Relaxed structures from a DFT study of atomic H adsorbed on Ir(111) precovered with 7.8 CH per nm²

They can include metastable forms and reference structures, such as a clean host or a free molecule. Learned potentials proposed many of the starting structures, and made any amorphous part.

A slab (C8H9Ir96), relaxed in rev-vdW-DF2 with the first 64 atoms held:
113
Lattice="10.9144 0 0 -5.4572 9.4522 0 0 0 27.5" pbc="T T F"
Ir 1.364 0.788 6
Ir 4.093 0.788 6
Ir 6.822 0.788 6
Ir 9.55 0.788 6
Ir 0 3.151 6
Ir 2.729 3.151 6
Ir 5.457 3.151 6
Ir 8.186 3.151 6
Ir -1.364 5.514 6
Ir 1.364 5.514 6
Ir 4.093 5.514 6
Ir 6.822 5.514 6
Ir -2.729 7.877 6
Ir 0 7.877 6
Ir 2.729 7.877 6
Ir 5.457 7.877 6
Ir 0 0 8.228
Ir 2.729 0 8.228
Ir 5.457 0 8.228
Ir 8.186 0 8.228
Ir -1.364 2.363 8.228
Ir 1.364 2.363 8.228
Ir 4.093 2.363 8.228
Ir 6.822 2.363 8.228
Ir -2.729 4.726 8.228
Ir 0 4.726 8.228
Ir 2.729 4.726 8.228
Ir 5.457 4.726 8.228
Ir -4.093 7.089 8.228
Ir -1.364 7.089 8.228
Ir 1.364 7.089 8.228
Ir 4.093 7.089 8.228
Ir 0 1.575 10.456
Ir 2.729 1.575 10.456
Ir 5.457 1.575 10.456
Ir 8.186 1.575 10.456
Ir -1.364 3.938 10.456
Ir 1.364 3.938 10.456
Ir 4.093 3.938 10.456
Ir 6.822 3.938 10.456
Ir -2.729 6.301 10.456
Ir 0 6.301 10.456
Ir 2.729 6.301 10.456
Ir 5.457 6.301 10.456
Ir -4.093 8.665 10.456
Ir -1.364 8.665 10.456
Ir 1.364 8.665 10.456
Ir 4.093 8.665 10.456
Ir 1.364 0.788 12.684
Ir 4.093 0.788 12.684
Ir 6.822 0.788 12.684
Ir 9.55 0.788 12.684
Ir 0 3.151 12.684
Ir 2.729 3.151 12.684
Ir 5.457 3.151 12.684
Ir 8.186 3.151 12.684
Ir -1.364 5.514 12.684
Ir 1.364 5.514 12.684
Ir 4.093 5.514 12.684
Ir 6.822 5.514 12.684
Ir -2.729 7.877 12.684
Ir 0 7.877 12.684
Ir 2.729 7.877 12.684
Ir 5.457 7.877 12.684
Ir 10.904 0.001 14.866
Ir -1.364 2.363 14.887
Ir 1.381 2.353 14.9
Ir 4.109 2.354 14.908
Ir 6.828 2.362 14.882
Ir -2.715 4.722 14.902
Ir -0.004 4.727 14.865
Ir 2.724 4.731 14.922
Ir 5.468 4.717 14.888
Ir -4.076 7.09 14.9
Ir -1.346 7.081 14.949
Ir 1.362 7.09 14.872
Ir 4.106 7.086 14.9
Ir -2.723 9.446 14.904
Ir 0.005 9.448 14.886
Ir 2.71 9.448 14.923
Ir -0.016 1.548 17.143
Ir 2.756 1.643 17.128
Ir 8.219 1.586 17.133
Ir -1.323 3.931 17.112
Ir 5.413 6.248 17.119
Ir 4.109 8.687 17.146
Ir 5.471 1.587 17.219
Ir 6.856 3.962 17.199
Ir -2.763 6.327 17.224
Ir 0.038 6.261 17.241
Ir 2.776 6.346 17.248
Ir -4.086 8.667 17.247
Ir -1.411 8.656 17.225
Ir 1.373 8.651 17.23
Ir 1.351 3.874 17.264
Ir 4.059 3.955 17.311
C 6.907 2.384 18.428
H 7.483 5.132 18.4
C 5.406 0.012 18.469
C 10.866 0.03 18.452
C 2.693 3.061 18.534
C -0.063 4.651 18.483
C 4.153 5.587 18.524
C 1.399 7.085 18.507
C -2.748 7.87 18.532
H 10.813 0.071 19.548
H 6.962 2.341 19.523
H 2.686 3.022 19.63
H -0.098 4.644 19.58
H 4.186 5.625 19.62
H 1.373 7.083 19.604
H -2.749 7.858 19.628
H -0.018 9.444 19.566

A slab (C8H9Ir96), relaxed in rev-vdW-DF2 with the first 64 atoms held:
113
Lattice="10.9144 0 0 -5.4572 9.4522 0 0 0 27.5" pbc="T T F"
Ir 1.364 0.788 6
Ir 4.093 0.788 6
Ir 6.822 0.788 6
Ir 9.55 0.788 6
Ir 0 3.151 6
Ir 2.729 3.151 6
Ir 5.457 3.151 6
Ir 8.186 3.151 6
Ir -1.364 5.514 6
Ir 1.364 5.514 6
Ir 4.093 5.514 6
Ir 6.822 5.514 6
Ir -2.729 7.877 6
Ir 0 7.877 6
Ir 2.729 7.877 6
Ir 5.457 7.877 6
Ir 0 0 8.228
Ir 2.729 0 8.228
Ir 5.457 0 8.228
Ir 8.186 0 8.228
Ir -1.364 2.363 8.228
Ir 1.364 2.363 8.228
Ir 4.093 2.363 8.228
Ir 6.822 2.363 8.228
Ir -2.729 4.726 8.228
Ir 0 4.726 8.228
Ir 2.729 4.726 8.228
Ir 5.457 4.726 8.228
Ir -4.093 7.089 8.228
Ir -1.364 7.089 8.228
Ir 1.364 7.089 8.228
Ir 4.093 7.089 8.228
Ir 0 1.575 10.456
Ir 2.729 1.575 10.456
Ir 5.457 1.575 10.456
Ir 8.186 1.575 10.456
Ir -1.364 3.938 10.456
Ir 1.364 3.938 10.456
Ir 4.093 3.938 10.456
Ir 6.822 3.938 10.456
Ir -2.729 6.301 10.456
Ir 0 6.301 10.456
Ir 2.729 6.301 10.456
Ir 5.457 6.301 10.456
Ir -4.093 8.665 10.456
Ir -1.364 8.665 10.456
Ir 1.364 8.665 10.456
Ir 4.093 8.665 10.456
Ir 1.364 0.788 12.684
Ir 4.093 0.788 12.684
Ir 6.822 0.788 12.684
Ir 9.55 0.788 12.684
Ir 0 3.151 12.684
Ir 2.729 3.151 12.684
Ir 5.457 3.151 12.684
Ir 8.186 3.151 12.684
Ir -1.364 5.514 12.684
Ir 1.364 5.514 12.684
Ir 4.093 5.514 12.684
Ir 6.822 5.514 12.684
Ir -2.729 7.877 12.684
Ir 0 7.877 12.684
Ir 2.729 7.877 12.684
Ir 5.457 7.877 12.684
Ir 8.201 0.001 14.933
Ir -1.355 2.363 14.876
Ir 1.361 2.363 14.914
Ir 4.101 2.369 14.927
Ir 6.821 2.365 14.868
Ir -0.005 4.727 14.884
Ir 2.727 4.728 14.906
Ir 5.464 4.724 14.882
Ir 8.184 4.71 14.94
Ir -4.076 7.078 14.892
Ir -1.363 7.086 14.923
Ir 1.371 7.085 14.871
Ir 4.111 7.094 14.916
Ir -5.447 9.44 14.904
Ir -2.716 9.443 14.877
Ir 0.006 9.444 14.866
Ir -0.017 1.548 17.128
Ir 5.506 1.524 17.132
Ir -2.705 6.29 17.142
Ir 2.746 6.34 17.135
Ir -1.338 8.708 17.135
Ir 1.354 8.672 17.133
Ir 4.125 8.657 17.128
Ir 8.195 1.546 17.233
Ir 2.743 1.61 17.233
Ir 4.055 3.941 17.232
Ir 6.812 3.928 17.247
Ir -1.348 3.958 17.243
Ir 5.437 6.3 17.229
Ir -4.084 8.703 17.241
Ir 1.393 3.929 17.265
Ir -0.013 6.32 17.252
C -1.3 2.305 18.449
C -4.035 7.07 18.429
C 1.441 7.158 18.421
C 2.813 0.018 18.462
C 6.774 2.291 18.461
C 0.017 4.742 18.509
C 5.407 4.728 18.49
C 2.737 3.149 18.552
H 4.133 8.648 18.733
H -1.254 2.301 19.546
H -3.98 7.032 19.525
H 1.505 7.162 19.517
H 6.733 2.292 19.558
H 2.75 3.143 19.649
H 0.026 4.737 19.607
H 5.433 4.723 19.587
H -2.601 9.409 19.556

A slab (C8H9Ir96), relaxed in rev-vdW-DF2 with the first 64 atoms held:
113
Lattice="10.9144 0 0 -5.4572 9.4522 0 0 0 27.5" pbc="T T F"
Ir 1.364 0.788 6
Ir 4.093 0.788 6
Ir 6.822 0.788 6
Ir 9.55 0.788 6
Ir 0 3.151 6
Ir 2.729 3.151 6
Ir 5.457 3.151 6
Ir 8.186 3.151 6
Ir -1.364 5.514 6
Ir 1.364 5.514 6
Ir 4.093 5.514 6
Ir 6.822 5.514 6
Ir -2.729 7.877 6
Ir 0 7.877 6
Ir 2.729 7.877 6
Ir 5.457 7.877 6
Ir 0 0 8.228
Ir 2.729 0 8.228
Ir 5.457 0 8.228
Ir 8.186 0 8.228
Ir -1.364 2.363 8.228
Ir 1.364 2.363 8.228
Ir 4.093 2.363 8.228
Ir 6.822 2.363 8.228
Ir -2.729 4.726 8.228
Ir 0 4.726 8.228
Ir 2.729 4.726 8.228
Ir 5.457 4.726 8.228
Ir -4.093 7.089 8.228
Ir -1.364 7.089 8.228
Ir 1.364 7.089 8.228
Ir 4.093 7.089 8.228
Ir 0 1.575 10.456
Ir 2.729 1.575 10.456
Ir 5.457 1.575 10.456
Ir 8.186 1.575 10.456
Ir -1.364 3.938 10.456
Ir 1.364 3.938 10.456
Ir 4.093 3.938 10.456
Ir 6.822 3.938 10.456
Ir -2.729 6.301 10.456
Ir 0 6.301 10.456
Ir 2.729 6.301 10.456
Ir 5.457 6.301 10.456
Ir -4.093 8.665 10.456
Ir -1.364 8.665 10.456
Ir 1.364 8.665 10.456
Ir 4.093 8.665 10.456
Ir 1.364 0.788 12.684
Ir 4.093 0.788 12.684
Ir 6.822 0.788 12.684
Ir 9.55 0.788 12.684
Ir 0 3.151 12.684
Ir 2.729 3.151 12.684
Ir 5.457 3.151 12.684
Ir 8.186 3.151 12.684
Ir -1.364 5.514 12.684
Ir 1.364 5.514 12.684
Ir 4.093 5.514 12.684
Ir 6.822 5.514 12.684
Ir -2.729 7.877 12.684
Ir 0 7.877 12.684
Ir 2.729 7.877 12.684
Ir 5.457 7.877 12.684
Ir -0.003 0.006 14.86
Ir 2.73 0.008 14.915
Ir -1.351 2.368 14.915
Ir 1.351 2.361 14.879
Ir 4.101 2.368 14.9
Ir 6.828 2.366 14.915
Ir 0.007 4.723 14.886
Ir 2.718 4.714 14.924
Ir 5.444 4.724 14.872
Ir 8.189 4.718 14.894
Ir -4.083 7.079 14.89
Ir -1.347 7.08 14.913
Ir 1.374 7.077 14.872
Ir 4.083 7.098 14.897
Ir 0.012 9.444 14.902
Ir 2.743 9.444 14.916
Ir 0.03 1.509 17.139
Ir 4.128 3.95 17.133
Ir 2.751 6.306 17.12
Ir -2.703 6.354 17.124
Ir 4.175 8.676 17.14
Ir 2.766 1.599 17.221
Ir -1.401 3.937 17.198
Ir 1.383 3.914 17.236
Ir 6.835 3.959 17.241
Ir 0.016 6.31 17.218
Ir 5.433 6.306 17.166
Ir -4.129 8.595 17.187
Ir 1.405 8.669 17.209
Ir 5.45 1.506 17.278
Ir 8.191 1.59 17.282
Ir -1.423 8.663 17.318
C 5.407 4.767 18.448
C 1.455 7.081 18.439
C 6.862 0.719 18.529
C 1.328 2.283 18.455
C 8.195 3.207 18.53
C -0.039 4.722 18.459
C -2.846 7.796 18.495
C 4.046 0.817 18.555
H 4.216 8.663 18.745
H 5.357 4.802 19.544
H 1.511 7.027 19.534
H 6.836 0.706 19.626
H 1.264 2.274 19.551
H 8.189 3.211 19.627
H -0.025 4.702 19.557
H -2.899 7.776 19.591
H 4.027 0.825 19.652

A slab (C8H9Ir96), relaxed in rev-vdW-DF2 with the first 64 atoms held:
113
Lattice="10.9144 0 0 -5.4572 9.4522 0 0 0 27.5" pbc="T T F"
Ir 1.364 0.788 6
Ir 4.093 0.788 6
Ir 6.822 0.788 6
Ir 9.55 0.788 6
Ir 0 3.151 6
Ir 2.729 3.151 6
Ir 5.457 3.151 6
Ir 8.186 3.151 6
Ir -1.364 5.514 6
Ir 1.364 5.514 6
Ir 4.093 5.514 6
Ir 6.822 5.514 6
Ir -2.729 7.877 6
Ir 0 7.877 6
Ir 2.729 7.877 6
Ir 5.457 7.877 6
Ir 0 0 8.228
Ir 2.729 0 8.228
Ir 5.457 0 8.228
Ir 8.186 0 8.228
Ir -1.364 2.363 8.228
Ir 1.364 2.363 8.228
Ir 4.093 2.363 8.228
Ir 6.822 2.363 8.228
Ir -2.729 4.726 8.228
Ir 0 4.726 8.228
Ir 2.729 4.726 8.228
Ir 5.457 4.726 8.228
Ir -4.093 7.089 8.228
Ir -1.364 7.089 8.228
Ir 1.364 7.089 8.228
Ir 4.093 7.089 8.228
Ir 0 1.575 10.456
Ir 2.729 1.575 10.456
Ir 5.457 1.575 10.456
Ir 8.186 1.575 10.456
Ir -1.364 3.938 10.456
Ir 1.364 3.938 10.456
Ir 4.093 3.938 10.456
Ir 6.822 3.938 10.456
Ir -2.729 6.301 10.456
Ir 0 6.301 10.456
Ir 2.729 6.301 10.456
Ir 5.457 6.301 10.456
Ir -4.093 8.665 10.456
Ir -1.364 8.665 10.456
Ir 1.364 8.665 10.456
Ir 4.093 8.665 10.456
Ir 1.364 0.788 12.684
Ir 4.093 0.788 12.684
Ir 6.822 0.788 12.684
Ir 9.55 0.788 12.684
Ir 0 3.151 12.684
Ir 2.729 3.151 12.684
Ir 5.457 3.151 12.684
Ir 8.186 3.151 12.684
Ir -1.364 5.514 12.684
Ir 1.364 5.514 12.684
Ir 4.093 5.514 12.684
Ir 6.822 5.514 12.684
Ir -2.729 7.877 12.684
Ir 0 7.877 12.684
Ir 2.729 7.877 12.684
Ir 5.457 7.877 12.684
Ir 1.37 2.366 14.916
Ir 4.09 2.358 14.878
Ir 6.826 2.363 14.916
Ir 9.543 2.356 14.878
Ir -0.017 4.715 14.889
Ir 2.712 4.727 14.893
Ir 5.44 4.715 14.893
Ir 8.171 4.721 14.881
Ir -4.088 7.096 14.916
Ir -1.348 7.08 14.875
Ir 1.37 7.096 14.928
Ir 4.105 7.078 14.88
Ir -5.444 9.45 14.881
Ir -2.707 9.445 14.896
Ir 0.009 9.449 14.886
Ir 2.751 9.436 14.91
Ir 2.742 1.547 17.133
Ir 8.202 1.552 17.136
Ir 1.343 3.942 17.13
Ir 6.801 3.937 17.127
Ir -0.028 6.26 17.116
Ir 5.478 6.27 17.125
Ir -4.043 8.677 17.14
Ir 5.509 1.588 17.248
Ir -2.767 6.307 17.249
Ir 1.409 8.692 17.197
Ir 4.125 8.654 17.24
Ir 0.056 1.59 17.25
Ir -1.344 3.924 17.262
Ir 4.106 3.93 17.262
Ir 2.71 6.302 17.311
Ir -1.362 8.651 17.254
H 1.729 7.426 18.373
C 4.045 2.308 18.453
C 9.506 2.304 18.457
C 2.632 4.648 18.478
C 8.086 4.683 18.454
C -1.32 7.033 18.453
C 4.224 7.041 18.459
C -5.339 9.427 18.457
C 0.066 9.448 18.478
H 3.98 2.26 19.547
H -1.244 6.986 19.547
H 9.442 2.261 19.552
H 2.608 4.582 19.573
H 8.071 4.642 19.551
H 4.297 7.031 19.554
H -5.328 9.385 19.554
H 0.053 9.425 19.575

A slab (C8H9Ir96), relaxed in rev-vdW-DF2 with the first 64 atoms held:
113
Lattice="10.9144 0 0 -5.4572 9.4522 0 0 0 27.5" pbc="T T F"
Ir 1.364 0.788 6
Ir 4.093 0.788 6
Ir 6.822 0.788 6
Ir 9.55 0.788 6
Ir 0 3.151 6
Ir 2.729 3.151 6
Ir 5.457 3.151 6
Ir 8.186 3.151 6
Ir -1.364 5.514 6
Ir 1.364 5.514 6
Ir 4.093 5.514 6
Ir 6.822 5.514 6
Ir -2.729 7.877 6
Ir 0 7.877 6
Ir 2.729 7.877 6
Ir 5.457 7.877 6
Ir 0 0 8.228
Ir 2.729 0 8.228
Ir 5.457 0 8.228
Ir 8.186 0 8.228
Ir -1.364 2.363 8.228
Ir 1.364 2.363 8.228
Ir 4.093 2.363 8.228
Ir 6.822 2.363 8.228
Ir -2.729 4.726 8.228
Ir 0 4.726 8.228
Ir 2.729 4.726 8.228
Ir 5.457 4.726 8.228
Ir -4.093 7.089 8.228
Ir -1.364 7.089 8.228
Ir 1.364 7.089 8.228
Ir 4.093 7.089 8.228
Ir 0 1.575 10.456
Ir 2.729 1.575 10.456
Ir 5.457 1.575 10.456
Ir 8.186 1.575 10.456
Ir -1.364 3.938 10.456
Ir 1.364 3.938 10.456
Ir 4.093 3.938 10.456
Ir 6.822 3.938 10.456
Ir -2.729 6.301 10.456
Ir 0 6.301 10.456
Ir 2.729 6.301 10.456
Ir 5.457 6.301 10.456
Ir -4.093 8.665 10.456
Ir -1.364 8.665 10.456
Ir 1.364 8.665 10.456
Ir 4.093 8.665 10.456
Ir 1.364 0.788 12.684
Ir 4.093 0.788 12.684
Ir 6.822 0.788 12.684
Ir 9.55 0.788 12.684
Ir 0 3.151 12.684
Ir 2.729 3.151 12.684
Ir 5.457 3.151 12.684
Ir 8.186 3.151 12.684
Ir -1.364 5.514 12.684
Ir 1.364 5.514 12.684
Ir 4.093 5.514 12.684
Ir 6.822 5.514 12.684
Ir -2.729 7.877 12.684
Ir 0 7.877 12.684
Ir 2.729 7.877 12.684
Ir 5.457 7.877 12.684
Ir 0.002 0.005 14.923
Ir 2.735 0.014 14.902
Ir 6.812 2.347 14.903
Ir 1.362 2.369 14.873
Ir 4.092 2.362 14.895
Ir 9.54 2.359 14.876
Ir -2.729 4.736 14.909
Ir 0.002 4.713 14.915
Ir 2.748 4.72 14.905
Ir 5.474 4.72 14.874
Ir -4.095 7.101 14.88
Ir -1.352 7.084 14.914
Ir 1.375 7.084 14.877
Ir 4.103 7.085 14.92
Ir -0.003 9.443 14.873
Ir 2.737 9.439 14.924
Ir 8.194 1.584 17.131
Ir 1.402 3.92 17.128
Ir 6.814 3.917 17.123
Ir 2.732 6.279 17.141
Ir -4.058 8.655 17.131
Ir -1.35 8.683 17.127
Ir 4.108 8.656 17.12
Ir 2.714 1.543 17.231
Ir 5.506 1.556 17.239
Ir -1.394 3.962 17.242
Ir 4.098 3.965 17.235
Ir 0.011 6.245 17.248
Ir -2.666 6.316 17.25
Ir 1.408 8.644 17.25
Ir -0.013 1.551 17.253
Ir 5.469 6.328 17.25
C 5.533 4.709 18.446
C 9.461 2.344 18.471
C 1.355 2.418 18.452
C 4.102 2.355 18.457
C 1.44 7.007 18.475
C -4.041 7.178 18.473
C -0.028 9.392 18.453
C -1.346 5.504 18.556
H 4.128 8.655 18.725
H 1.37 2.496 19.547
H 5.606 4.656 19.541
H -0.099 9.357 19.548
H 9.446 2.325 19.568
H 4.1 2.351 19.555
H 1.468 7.006 19.573
H -4.052 7.202 19.57
H -1.346 5.502 19.653
